Relaxed structures from a DFT study of atomic H adsorbed on Mo(110) precovered with 8.9 Cl per nm²

They can include metastable forms and reference structures, such as a clean host or a free molecule. Learned potentials proposed many of the starting structures, and made any amorphous part.

A slab (Cl10HMo64), relaxed in rev-vdW-DF2 with the first 32 atoms held:
75
Lattice="10.9074 0 0 -3.6358 10.2836 0 0 0 22.5" pbc="T T F"
Mo 0 0 6
Mo 2.727 0 6
Mo 5.454 0 6
Mo 8.181 0 6
Mo -0.909 2.571 6
Mo 1.818 2.571 6
Mo 4.545 2.571 6
Mo 7.272 2.571 6
Mo -1.818 5.142 6
Mo 0.909 5.142 6
Mo 3.636 5.142 6
Mo 6.363 5.142 6
Mo -2.727 7.713 6
Mo 0 7.713 6
Mo 2.727 7.713 6
Mo 5.454 7.713 6
Mo 0.909 1.285 8.226
Mo 3.636 1.285 8.226
Mo 6.363 1.285 8.226
Mo 9.089 1.285 8.226
Mo 0 3.856 8.226
Mo 2.727 3.856 8.226
Mo 5.454 3.856 8.226
Mo 8.181 3.856 8.226
Mo -0.909 6.427 8.226
Mo 1.818 6.427 8.226
Mo 4.545 6.427 8.226
Mo 7.272 6.427 8.226
Mo -1.818 8.998 8.226
Mo 0.909 8.998 8.226
Mo 3.636 8.998 8.226
Mo 6.363 8.998 8.226
Mo 1.793 2.552 10.396
Mo 3.617 5.144 10.413
Mo 2.764 7.693 10.444
Mo 5.456 7.729 10.362
Mo 2.719 0.001 10.53
Mo 5.463 0.003 10.48
Mo 4.523 2.579 10.469
Mo 7.261 2.568 10.533
Mo 9.975 2.582 10.469
Mo -1.817 5.144 10.486
Mo 6.381 5.109 10.482
Mo 0.916 5.164 10.452
Mo -2.704 7.712 10.455
Mo 0.02 7.709 10.474
Mo 4.545 10.279 10.479
Mo 7.271 10.279 10.473
Mo 4.686 6.544 12.542
Mo 7.261 6.478 12.525
Mo 1.041 8.936 12.53
Mo 0.903 1.327 12.646
Mo 2.591 3.663 12.573
Mo -0.074 3.817 12.552
Mo 5.34 3.917 12.59
Mo 6.436 8.93 12.628
Mo 9.068 1.302 12.673
Mo 6.27 1.374 12.689
Mo 1.806 6.299 12.692
Mo -0.893 6.424 12.732
Mo -1.721 8.968 12.725
Mo 3.723 9.071 12.715
Mo 3.703 1.188 12.753
Mo 8.178 3.895 12.936
H 2.315 8.023 13.609
Cl 3.606 5.157 14.31
Cl -3.214 9.892 14.533
Cl 7.489 0.42 14.612
Cl 2.364 2.253 14.622
Cl 8.281 5.87 14.623
Cl 5.044 7.924 14.6
Cl -0.035 9.624 14.595
Cl 9.752 2.92 14.652
Cl 6.398 3.25 14.678
Cl 0.517 6.195 14.818

A slab (Cl10HMo64), relaxed in rev-vdW-DF2 with the first 32 atoms held:
75
Lattice="10.9074 0 0 -3.6358 10.2836 0 0 0 22.5" pbc="T T F"
Mo 0 0 6
Mo 2.727 0 6
Mo 5.454 0 6
Mo 8.181 0 6
Mo -0.909 2.571 6
Mo 1.818 2.571 6
Mo 4.545 2.571 6
Mo 7.272 2.571 6
Mo -1.818 5.142 6
Mo 0.909 5.142 6
Mo 3.636 5.142 6
Mo 6.363 5.142 6
Mo -2.727 7.713 6
Mo 0 7.713 6
Mo 2.727 7.713 6
Mo 5.454 7.713 6
Mo 0.909 1.285 8.226
Mo 3.636 1.285 8.226
Mo 6.363 1.285 8.226
Mo 9.089 1.285 8.226
Mo 0 3.856 8.226
Mo 2.727 3.856 8.226
Mo 5.454 3.856 8.226
Mo 8.181 3.856 8.226
Mo -0.909 6.427 8.226
Mo 1.818 6.427 8.226
Mo 4.545 6.427 8.226
Mo 7.272 6.427 8.226
Mo -1.818 8.998 8.226
Mo 0.909 8.998 8.226
Mo 3.636 8.998 8.226
Mo 6.363 8.998 8.226
Mo 8.188 0.008 10.437
Mo 1.798 2.582 10.423
Mo -1.803 5.135 10.408
Mo -0.002 7.721 10.44
Mo 2.728 7.702 10.404
Mo 2.718 0.001 10.487
Mo 5.474 0 10.456
Mo 4.587 2.55 10.497
Mo -0.878 2.599 10.468
Mo 7.277 2.566 10.462
Mo 0.88 5.137 10.454
Mo 3.622 5.135 10.479
Mo 6.329 5.147 10.504
Mo 5.432 7.71 10.498
Mo 8.159 7.733 10.502
Mo 7.273 10.274 10.48
Mo 9.092 1.263 12.478
Mo 1.846 6.536 12.515
Mo 3.568 1.336 12.566
Mo 5.485 3.843 12.621
Mo 2.749 3.865 12.573
Mo -0.978 6.415 12.647
Mo 7.297 6.386 12.559
Mo 3.572 8.908 12.596
Mo -1.814 8.977 12.623
Mo 0.9 9.041 12.626
Mo 0.993 1.32 12.726
Mo 0.005 3.822 12.732
Mo 8.209 3.917 12.65
Mo 6.409 1.172 12.815
Mo 6.23 8.953 12.794
Mo 4.546 6.391 12.941
H 1.425 4.958 13.5
Cl 8.222 0.074 14.531
Cl -0.493 8.002 14.55
Cl 4.693 0.57 14.619
Cl 6.847 3.018 14.556
Cl 4.075 4.474 14.611
Cl -1.325 4.852 14.612
Cl 2.957 7.457 14.623
Cl -3.05 9.879 14.551
Cl 6.26 7.095 14.682
Cl 0.875 2.664 14.812

A slab (Cl10HMo64), relaxed in rev-vdW-DF2 with the first 32 atoms held:
75
Lattice="10.9074 0 0 -3.6358 10.2836 0 0 0 22.5" pbc="T T F"
Mo 0 0 6
Mo 2.727 0 6
Mo 5.454 0 6
Mo 8.181 0 6
Mo -0.909 2.571 6
Mo 1.818 2.571 6
Mo 4.545 2.571 6
Mo 7.272 2.571 6
Mo -1.818 5.142 6
Mo 0.909 5.142 6
Mo 3.636 5.142 6
Mo 6.363 5.142 6
Mo -2.727 7.713 6
Mo 0 7.713 6
Mo 2.727 7.713 6
Mo 5.454 7.713 6
Mo 0.909 1.285 8.226
Mo 3.636 1.285 8.226
Mo 6.363 1.285 8.226
Mo 9.089 1.285 8.226
Mo 0 3.856 8.226
Mo 2.727 3.856 8.226
Mo 5.454 3.856 8.226
Mo 8.181 3.856 8.226
Mo -0.909 6.427 8.226
Mo 1.818 6.427 8.226
Mo 4.545 6.427 8.226
Mo 7.272 6.427 8.226
Mo -1.818 8.998 8.226
Mo 0.909 8.998 8.226
Mo 3.636 8.998 8.226
Mo 6.363 8.998 8.226
Mo 1.798 2.554 10.399
Mo 3.618 5.148 10.42
Mo 0.916 5.161 10.445
Mo 5.453 7.735 10.37
Mo 2.716 0.001 10.52
Mo 5.466 -0.001 10.476
Mo 4.537 2.574 10.489
Mo 7.251 2.581 10.509
Mo 9.976 2.58 10.453
Mo 6.381 5.114 10.493
Mo 9.086 5.147 10.486
Mo -2.709 7.713 10.459
Mo 0.015 7.701 10.47
Mo 2.766 7.696 10.459
Mo -3.63 10.277 10.451
Mo 4.529 10.278 10.478
Mo 9.102 1.367 12.539
Mo 7.247 6.485 12.534
Mo 1.009 8.925 12.506
Mo 2.579 3.67 12.579
Mo -0.085 3.823 12.558
Mo 5.335 3.924 12.592
Mo 4.689 6.568 12.558
Mo 6.379 8.989 12.621
Mo 3.703 1.173 12.745
Mo 0.924 1.336 12.655
Mo 1.793 6.281 12.691
Mo -0.902 6.405 12.729
Mo -1.746 8.973 12.7
Mo 6.283 1.338 12.762
Mo 3.701 9.117 12.777
Mo 8.167 3.876 12.938
H 2.298 7.966 13.561
Cl 3.655 5.137 14.313
Cl -3.225 9.911 14.509
Cl 2.372 2.247 14.621
Cl 9.688 2.807 14.633
Cl 6.417 3.163 14.633
Cl 8.267 5.847 14.631
Cl 5.065 7.964 14.607
Cl -0.076 9.584 14.578
Cl 6.819 0.112 14.846
Cl 0.512 6.161 14.817

A slab (Cl10HMo64), relaxed in rev-vdW-DF2 with the first 32 atoms held:
75
Lattice="10.9074 0 0 -3.6358 10.2836 0 0 0 22.5" pbc="T T F"
Mo 0 0 6
Mo 2.727 0 6
Mo 5.454 0 6
Mo 8.181 0 6
Mo -0.909 2.571 6
Mo 1.818 2.571 6
Mo 4.545 2.571 6
Mo 7.272 2.571 6
Mo -1.818 5.142 6
Mo 0.909 5.142 6
Mo 3.636 5.142 6
Mo 6.363 5.142 6
Mo -2.727 7.713 6
Mo 0 7.713 6
Mo 2.727 7.713 6
Mo 5.454 7.713 6
Mo 0.909 1.285 8.226
Mo 3.636 1.285 8.226
Mo 6.363 1.285 8.226
Mo 9.089 1.285 8.226
Mo 0 3.856 8.226
Mo 2.727 3.856 8.226
Mo 5.454 3.856 8.226
Mo 8.181 3.856 8.226
Mo -0.909 6.427 8.226
Mo 1.818 6.427 8.226
Mo 4.545 6.427 8.226
Mo 7.272 6.427 8.226
Mo -1.818 8.998 8.226
Mo 0.909 8.998 8.226
Mo 3.636 8.998 8.226
Mo 6.363 8.998 8.226
Mo 4.541 2.562 10.406
Mo 6.373 5.152 10.417
Mo -2.717 7.733 10.41
Mo 0.009 7.708 10.438
Mo -3.631 10.277 10.4
Mo -0.926 10.274 10.425
Mo 5.454 0.006 10.477
Mo 8.153 0.008 10.51
Mo 1.807 2.569 10.453
Mo 7.256 2.58 10.491
Mo 9.977 2.588 10.514
Mo 0.913 5.139 10.539
Mo 3.637 5.138 10.453
Mo 9.087 5.136 10.468
Mo 2.747 7.703 10.531
Mo 5.455 7.716 10.458
Mo 3.643 1.352 12.501
Mo 5.436 3.832 12.549
Mo 7.309 6.41 12.487
Mo 9.147 1.24 12.574
Mo 0.002 3.829 12.635
Mo -1.823 8.975 12.552
Mo 3.666 9.005 12.638
Mo 0.817 1.257 12.693
Mo 2.728 3.866 12.688
Mo 1.819 6.433 12.676
Mo 4.537 6.388 12.721
Mo -0.968 6.497 12.671
Mo 0.871 8.984 12.654
Mo 6.381 9.061 12.679
Mo 8.075 3.844 12.848
Mo 6.337 1.336 12.857
H -0.407 10.015 13.561
Cl 6.557 5.147 14.532
Cl 4.706 2.378 14.576
Cl 1.264 2.81 14.591
Cl -1.218 4.783 14.566
Cl 3.101 5.506 14.646
Cl 0.472 7.345 14.604
Cl 5.039 8.14 14.571
Cl -2.919 9.725 14.622
Cl 2.377 9.804 14.589
Cl 8.084 2.004 14.654

A slab (Cl10HMo64), relaxed in rev-vdW-DF2 with the first 32 atoms held:
75
Lattice="10.9074 0 0 -3.6358 10.2836 0 0 0 22.5" pbc="T T F"
Mo 0 0 6
Mo 2.727 0 6
Mo 5.454 0 6
Mo 8.181 0 6
Mo -0.909 2.571 6
Mo 1.818 2.571 6
Mo 4.545 2.571 6
Mo 7.272 2.571 6
Mo -1.818 5.142 6
Mo 0.909 5.142 6
Mo 3.636 5.142 6
Mo 6.363 5.142 6
Mo -2.727 7.713 6
Mo 0 7.713 6
Mo 2.727 7.713 6
Mo 5.454 7.713 6
Mo 0.909 1.285 8.226
Mo 3.636 1.285 8.226
Mo 6.363 1.285 8.226
Mo 9.089 1.285 8.226
Mo 0 3.856 8.226
Mo 2.727 3.856 8.226
Mo 5.454 3.856 8.226
Mo 8.181 3.856 8.226
Mo -0.909 6.427 8.226
Mo 1.818 6.427 8.226
Mo 4.545 6.427 8.226
Mo 7.272 6.427 8.226
Mo -1.818 8.998 8.226
Mo 0.909 8.998 8.226
Mo 3.636 8.998 8.226
Mo 6.363 8.998 8.226
Mo 7.265 2.567 10.424
Mo 9.989 2.559 10.369
Mo -1.789 5.134 10.405
Mo 0.894 5.149 10.42
Mo -0.014 7.698 10.449
Mo 2.74 7.728 10.394
Mo 2.712 0.014 10.513
Mo 5.437 0.012 10.463
Mo 1.838 2.561 10.531
Mo 4.541 2.587 10.533
Mo 3.636 5.144 10.488
Mo 6.358 5.145 10.457
Mo -2.714 7.707 10.468
Mo 5.455 7.716 10.521
Mo -3.62 10.272 10.496
Mo 4.546 10.275 10.462
Mo 8.116 3.762 12.55
Mo 7.361 6.332 12.513
Mo 0.942 9.064 12.539
Mo 9.144 1.246 12.614
Mo 6.379 1.337 12.637
Mo -0.151 3.712 12.568
Mo 2.658 3.964 12.597
Mo 1.949 6.605 12.575
Mo 3.606 8.959 12.626
Mo 0.856 1.295 12.654
Mo -0.791 6.467 12.679
Mo 6.421 8.907 12.734
Mo 5.361 3.904 12.763
Mo 4.674 6.391 12.766
Mo -1.826 8.965 12.751
Mo 3.65 1.273 12.902
H 8.682 5.374 13.53
Cl 0.928 5.118 14.318
Cl 5.001 9.974 14.512
Cl 5.147 0.138 14.6
Cl 1.99 0.422 14.624
Cl -0.518 2.324 14.628
Cl 6.91 3.095 14.615
Cl 6.382 7.096 14.606
Cl 3.209 7.27 14.633
Cl 3.761 3.195 14.653
Cl -1.133 7.658 14.818

A slab (Cl10Mo64), relaxed in rev-vdW-DF2 with the first 32 atoms held:
74
Lattice="10.9074 0 0 -3.6358 10.2836 0 0 0 22.5" pbc="T T F"
Mo 0 0 6
Mo 2.727 0 6
Mo 5.454 0 6
Mo 8.181 0 6
Mo -0.909 2.571 6
Mo 1.818 2.571 6
Mo 4.545 2.571 6
Mo 7.272 2.571 6
Mo -1.818 5.142 6
Mo 0.909 5.142 6
Mo 3.636 5.142 6
Mo 6.363 5.142 6
Mo -2.727 7.713 6
Mo 0 7.713 6
Mo 2.727 7.713 6
Mo 5.454 7.713 6
Mo 0.909 1.285 8.226
Mo 3.636 1.285 8.226
Mo 6.363 1.285 8.226
Mo 9.089 1.285 8.226
Mo 0 3.856 8.226
Mo 2.727 3.856 8.226
Mo 5.454 3.856 8.226
Mo 8.181 3.856 8.226
Mo -0.909 6.427 8.226
Mo 1.818 6.427 8.226
Mo 4.545 6.427 8.226
Mo 7.272 6.427 8.226
Mo -1.818 8.998 8.226
Mo 0.909 8.998 8.226
Mo 3.636 8.998 8.226
Mo 6.363 8.998 8.226
Mo 4.539 2.558 10.413
Mo 6.372 5.151 10.413
Mo -2.722 7.733 10.414
Mo 0.008 7.708 10.431
Mo -3.627 10.277 10.403
Mo -0.926 10.272 10.414
Mo 5.458 0.006 10.463
Mo 8.157 0.012 10.514
Mo 1.811 2.571 10.46
Mo 7.256 2.582 10.493
Mo 9.979 2.589 10.514
Mo 0.914 5.134 10.542
Mo 3.635 5.142 10.458
Mo 9.085 5.136 10.463
Mo 2.737 7.71 10.543
Mo 5.452 7.719 10.46
Mo 3.667 1.281 12.49
Mo 5.448 3.859 12.548
Mo 7.285 6.399 12.487
Mo -1.781 8.972 12.537
Mo 9.158 1.236 12.575
Mo 0 3.826 12.636
Mo 3.664 9.007 12.636
Mo 0.855 1.247 12.686
Mo 2.746 3.87 12.712
Mo 1.81 6.433 12.668
Mo 4.539 6.403 12.714
Mo -0.977 6.487 12.66
Mo 0.829 9.044 12.66
Mo 6.38 9.063 12.686
Mo 6.337 1.363 12.855
Mo 8.097 3.854 12.854
Cl 6.566 5.124 14.55
Cl 8.077 2.002 14.649
Cl 4.631 2.383 14.551
Cl 1.257 2.811 14.582
Cl -1.206 4.795 14.576
Cl 0.432 7.407 14.579
Cl 5.04 8.162 14.582
Cl -2.844 9.72 14.606
Cl 2.351 9.821 14.577
Cl 3.083 5.532 14.651
